Relaxed structures: Pm-3m Fe4N(100) on Pnma Ba3GeO(010)

4 cells of Fe4N(100) on 1 of Ba3GeO(010), with [001] along [001]; the film is strained by +0.1% and −0.9% in the plane and +0.5% along its normal. The learned potential PET-MAD placed the film on the substrate, for up to three pairs of terminations. DFT then relaxed up to 6 Å on each side of the interface, with the rest of the substrate held and the rest of the film rigid, and the same atoms of each slab alone.

The strained slab of Pm-3m Fe4N(100) alone (64 Fe and 16 N atoms), relaxed in r2SCAN+rVV10:
80
Lattice="7.5074 0 0 0 7.5859 0 0 0 26.88" pbc="T T F"
Fe 0.118 1.403 6.652
Fe 3.873 1.403 6.651
Fe 0.119 5.196 6.652
Fe 3.873 5.196 6.651
Fe 1.995 3.301 7.044
Fe 5.749 3.301 7.045
Fe 1.995 7.094 7.044
Fe 5.749 7.094 7.044
N 0.118 1.402 8.684
Fe 1.995 1.405 8.688
N 3.872 1.402 8.684
Fe 5.748 1.405 8.689
Fe 0.121 3.299 8.689
Fe 3.875 3.299 8.689
N 0.118 5.195 8.684
Fe 1.995 5.198 8.688
N 3.872 5.195 8.684
Fe 5.748 5.198 8.689
Fe 0.121 7.092 8.689
Fe 3.875 7.092 8.689
Fe 0.11 1.395 10.591
Fe 3.863 1.395 10.592
Fe 1.988 3.293 10.589
Fe 5.742 3.292 10.59
Fe 0.11 5.188 10.591
Fe 3.863 5.188 10.592
Fe 1.988 7.085 10.589
Fe 5.742 7.085 10.59
N 0.104 1.39 12.488
Fe 1.981 1.39 12.488
N 3.857 1.39 12.488
Fe 5.734 1.39 12.488
Fe 0.104 3.286 12.488
Fe 3.857 3.286 12.488
N 0.104 5.183 12.488
Fe 1.981 5.183 12.488
N 3.857 5.183 12.488
Fe 5.734 5.183 12.488
Fe 0.104 7.079 12.488
Fe 3.857 7.079 12.488
Fe 0.104 1.39 14.392
Fe 3.857 1.39 14.392
Fe 1.981 3.286 14.392
Fe 5.734 3.286 14.392
Fe 0.104 5.183 14.392
Fe 3.857 5.183 14.392
Fe 1.981 7.079 14.392
Fe 5.734 7.079 14.392
N 0.104 1.39 16.295
Fe 1.981 1.39 16.295
N 3.857 1.39 16.295
Fe 5.734 1.39 16.295
Fe 0.104 3.286 16.295
Fe 3.857 3.286 16.295
N 0.104 5.183 16.295
Fe 1.981 5.183 16.295
N 3.857 5.183 16.295
Fe 5.734 5.183 16.295
Fe 0.104 7.079 16.295
Fe 3.857 7.079 16.295
Fe 0.104 1.39 18.199
Fe 3.857 1.39 18.199
Fe 1.981 3.286 18.199
Fe 5.734 3.286 18.199
Fe 0.104 5.183 18.199
Fe 3.857 5.183 18.199
Fe 1.981 7.079 18.199
Fe 5.734 7.079 18.199
N 0.104 1.39 20.102
Fe 1.981 1.39 20.102
N 3.857 1.39 20.102
Fe 5.734 1.39 20.102
Fe 0.104 3.286 20.102
Fe 3.857 3.286 20.102
N 0.104 5.183 20.102
Fe 1.981 5.183 20.102
N 3.857 5.183 20.102
Fe 5.734 5.183 20.102
Fe 0.104 7.079 20.102
Fe 3.857 7.079 20.102

The interface (30 Ba, 64 Fe, 10 Ge, 16 N and 10 O atoms), relaxed in r2SCAN+rVV10:
130
Lattice="7.5074 0 0 0 7.5859 0 0 0 56" pbc="T T F"
Ba 5.199 1.669 7.224
O 4.145 3.684 7.162
Ba 5.694 5.381 7.332
Ba 2.91 3.92 9.302
Ba 0.664 0.147 9.482
Ge 7.208 3.423 9.46
Ge 3.862 7.307 9.558
Ba 5.333 1.646 11.714
Ba 5.843 5.399 11.69
O 0.057 7.572 12.044
O 3.684 3.782 12.139
Ba 1.61 2.164 12.534
Ba 2.143 5.957 12.534
Ge 3.682 0.236 14.807
Ba 4.296 3.687 14.807
Ge 0.071 4.029 14.807
Ba 6.965 7.48 14.807
Ba 1.61 2.164 17.08
Ba 2.143 5.957 17.08
O 0 0 17.482
O 3.754 3.793 17.482
Ba 5.364 1.629 17.885
Ba 5.897 5.422 17.885
Ba 0.542 0.106 20.157
Ge 7.436 3.557 20.157
Ba 3.212 3.899 20.157
Ge 3.825 7.35 20.157
Ba 5.364 1.629 22.43
Ba 5.897 5.422 22.43
O 0 0 22.833
O 3.754 3.793 22.833
Ba 1.61 2.164 23.235
Ba 2.143 5.957 23.235
Ge 3.682 0.236 25.508
Ba 4.296 3.687 25.508
Ge 0.071 4.029 25.508
Ba 6.965 7.48 25.508
Ba 1.61 2.164 27.781
Ba 2.143 5.957 27.781
O 3.771 3.827 27.908
O 7.47 0.064 28.235
Ba 5.226 1.773 28.645
Ba 5.736 5.497 28.568
Ge 7.43 3.533 30.555
Ge 3.707 7.212 30.672
Ba 0.491 0.337 30.774
Ba 2.015 4.87 32.693
Ba 5.828 5.404 32.778
Ba 4.617 1.579 33.106
O 4.076 3.914 33.428
Fe 4.052 4.369 35.432
Fe 0.326 0.614 35.51
N 5.925 0.948 35.527
N 2.224 0.952 35.493
N 2.152 4.742 35.497
N 5.96 4.751 35.517
Fe 2.432 6.639 35.735
Fe 1.912 2.824 35.8
Fe 6.247 2.845 35.82
Fe 0.31 4.949 35.848
Fe 5.716 6.641 35.861
Fe 4.054 1.078 36.124
Fe 1.98 1.029 37.514
Fe 6.098 1.053 37.534
Fe 5.787 4.815 37.505
Fe 2.271 4.855 37.491
Fe 4.018 2.976 37.593
Fe 0.301 3.056 37.643
Fe 0.276 6.673 37.567
Fe 4.026 6.774 37.668
N 2.148 1.149 39.421
N 5.901 1.147 39.426
Fe 4.024 1.191 39.369
Fe 2.123 3.047 39.432
Fe 5.926 3.046 39.429
N 2.144 4.942 39.413
N 5.896 4.941 39.419
Fe 0.267 4.981 39.429
Fe 2.16 6.837 39.437
Fe 5.877 6.834 39.434
Fe 0.272 1.125 39.466
Fe 4.019 4.913 39.458
Fe 2.142 1.19 41.317
Fe 5.896 1.19 41.317
Fe 0.265 3.086 41.317
Fe 4.019 3.086 41.317
Fe 2.142 4.983 41.317
Fe 5.896 4.983 41.317
Fe 0.265 6.879 41.317
Fe 4.019 6.879 41.317
Fe 0.265 1.19 43.221
N 2.142 1.19 43.221
Fe 4.019 1.19 43.221
N 5.896 1.19 43.221
Fe 2.142 3.086 43.221
Fe 5.896 3.086 43.221
Fe 0.265 4.983 43.221
N 2.142 4.983 43.221
Fe 4.019 4.983 43.221
N 5.896 4.983 43.221
Fe 2.142 6.879 43.221
Fe 5.896 6.879 43.221
Fe 2.142 1.19 45.125
Fe 5.896 1.19 45.125
Fe 0.265 3.086 45.125
Fe 4.019 3.086 45.125
Fe 2.142 4.983 45.125
Fe 5.896 4.983 45.125
Fe 0.265 6.879 45.125
Fe 4.019 6.879 45.125
Fe 0.265 1.19 47.028
N 2.142 1.19 47.028
Fe 4.019 1.19 47.028
N 5.896 1.19 47.028
Fe 2.142 3.086 47.028
Fe 5.896 3.086 47.028
Fe 0.265 4.983 47.028
N 2.142 4.983 47.028
Fe 4.019 4.983 47.028
N 5.896 4.983 47.028
Fe 2.142 6.879 47.028
Fe 5.896 6.879 47.028
Fe 2.142 1.19 48.932
Fe 5.896 1.19 48.932
Fe 0.265 3.086 48.932
Fe 4.019 3.086 48.932
Fe 2.142 4.983 48.932
Fe 5.896 4.983 48.932
Fe 0.265 6.879 48.932
Fe 4.019 6.879 48.932

The strained slab of Pm-3m Fe4N(100) alone (64 Fe and 16 N atoms), relaxed in r2SCAN+rVV10:
80
Lattice="7.5074 0 0 0 7.5859 0 0 0 26.88" pbc="T T F"
N 1.809 1.618 6.631
N 5.563 1.618 6.631
N 1.809 5.411 6.631
N 5.563 5.411 6.631
Fe 1.811 3.515 6.843
Fe 5.564 3.515 6.843
Fe 1.811 7.308 6.843
Fe 5.564 7.308 6.843
Fe 3.686 1.622 6.964
Fe 7.439 1.622 6.964
Fe 3.686 5.415 6.964
Fe 7.439 5.415 6.964
Fe 1.813 1.611 8.668
Fe 5.567 1.611 8.668
Fe 3.69 3.507 8.703
Fe 7.444 3.507 8.703
Fe 1.813 5.404 8.668
Fe 5.567 5.404 8.668
Fe 3.69 7.3 8.703
Fe 7.444 7.3 8.703
N 1.814 1.611 10.59
Fe 3.691 1.612 10.586
N 5.568 1.611 10.59
Fe 7.445 1.612 10.586
Fe 1.814 3.508 10.588
Fe 5.568 3.508 10.588
N 1.814 5.404 10.59
Fe 3.691 5.405 10.586
N 5.568 5.404 10.59
Fe 7.445 5.405 10.586
Fe 1.814 7.301 10.588
Fe 5.568 7.301 10.588
Fe 1.814 1.613 12.488
Fe 5.568 1.613 12.488
Fe 3.691 3.509 12.488
Fe 7.445 3.509 12.488
Fe 1.814 5.406 12.488
Fe 5.568 5.406 12.488
Fe 3.691 7.302 12.488
Fe 7.445 7.302 12.488
N 1.814 1.613 14.392
Fe 3.691 1.613 14.392
N 5.568 1.613 14.392
Fe 7.445 1.613 14.392
Fe 1.814 3.509 14.392
Fe 5.568 3.509 14.392
N 1.814 5.406 14.392
Fe 3.691 5.406 14.392
N 5.568 5.406 14.392
Fe 7.445 5.406 14.392
Fe 1.814 7.302 14.392
Fe 5.568 7.302 14.392
Fe 1.814 1.613 16.295
Fe 5.568 1.613 16.295
Fe 3.691 3.509 16.295
Fe 7.445 3.509 16.295
Fe 1.814 5.406 16.295
Fe 5.568 5.406 16.295
Fe 3.691 7.302 16.295
Fe 7.445 7.302 16.295
N 1.814 1.613 18.199
Fe 3.691 1.613 18.199
N 5.568 1.613 18.199
Fe 7.445 1.613 18.199
Fe 1.814 3.509 18.199
Fe 5.568 3.509 18.199
N 1.814 5.406 18.199
Fe 3.691 5.406 18.199
N 5.568 5.406 18.199
Fe 7.445 5.406 18.199
Fe 1.814 7.302 18.199
Fe 5.568 7.302 18.199
Fe 1.814 1.613 20.102
Fe 5.568 1.613 20.102
Fe 3.691 3.509 20.102
Fe 7.445 3.509 20.102
Fe 1.814 5.406 20.102
Fe 5.568 5.406 20.102
Fe 3.691 7.302 20.102
Fe 7.445 7.302 20.102
